Relaxed point defects in ZnAlAsSe (R3m)

Each is one defect in a periodic cell, named by the atoms that it adds and removes. Nearby atoms may have rearranged, and its site needn't be the most stable one. Unless it was free, the lattice is the bulk crystal's, which may come from another functional.

One Se vacancy (Al16As16Se15Zn16), relaxed in r2SCANh:
63
Lattice="8.0112 -4.6252 -6.538 0 9.2505 -6.538 8.0112 4.6252 6.538" pbc="T T T"
As 7.996 4.634 -10.646
Se 8.024 0.006 -7.467
Se 12.018 6.923 -7.467
Se 5.982 3.467 -7.431
Se 9.987 3.484 -7.438
Se 3.995 6.943 -7.417
Se 8 6.961 -7.431
Zn 6.046 -1.151 -6.521
Zn 7.992 2.335 -6.495
Zn 11.995 2.325 -6.549
Zn 6.011 5.78 -6.518
Zn 9.984 5.786 -6.495
Zn 0.003 9.248 -6.534
Zn 12.03 9.215 -6.521
As 6.006 -1.14 -4.094
As 10.005 -1.133 -4.117
As 3.999 2.325 -4.102
As 12.016 2.313 -4.114
As 1.978 5.785 -4.123
As 5.985 5.795 -4.086
As 13.995 5.777 -4.117
As 7.997 9.25 -4.102
As 12.001 9.244 -4.094
As 3.99 9.27 -4.123
As 7.993 2.373 -4.039
As 9.953 5.767 -4.039
Al 10.008 1.181 -3.352
Al 11.992 4.618 -3.352
Al 8.01 -2.303 -3.336
Al 6.002 1.174 -3.305
Al 3.976 4.641 -3.332
Al 1.987 8.103 -3.349
Al 5.98 8.112 -3.332
Al 9.995 8.091 -3.305
Al 14.01 8.09 -3.336
Al 7.93 4.672 -3.14
Se 10.005 1.141 -0.904
Se 2 1.168 -0.918
Se 14.015 1.159 -0.9
Se 6.041 1.319 -0.883
Se 4.054 4.641 -0.906
Se 12.025 4.64 -0.904
Se 6.019 8.043 -0.906
Se 9.889 7.984 -0.883
Se 7.999 11.559 -0.918
Zn 6.379 3.855 -0.167
Zn 7.862 6.423 -0.167
Zn 7.951 0.031 0.015
Zn 4.044 0.062 -0.011
Zn 2.035 3.486 -0.006
Zn 11.959 6.974 0.015
Zn 9.979 10.342 -0.011
Zn 6.01 10.37 -0.006
Zn 10.266 3.323 0.114
As 6.04 3.509 2.313
As 7.992 6.89 2.313
As 10.009 3.471 2.473
Al 4.025 2.347 3.138
Al 7.991 9.216 3.138
Al 7.977 2.314 3.181
Al 12.032 2.304 3.226
Al 6.016 5.777 3.194
Al 9.995 5.81 3.181
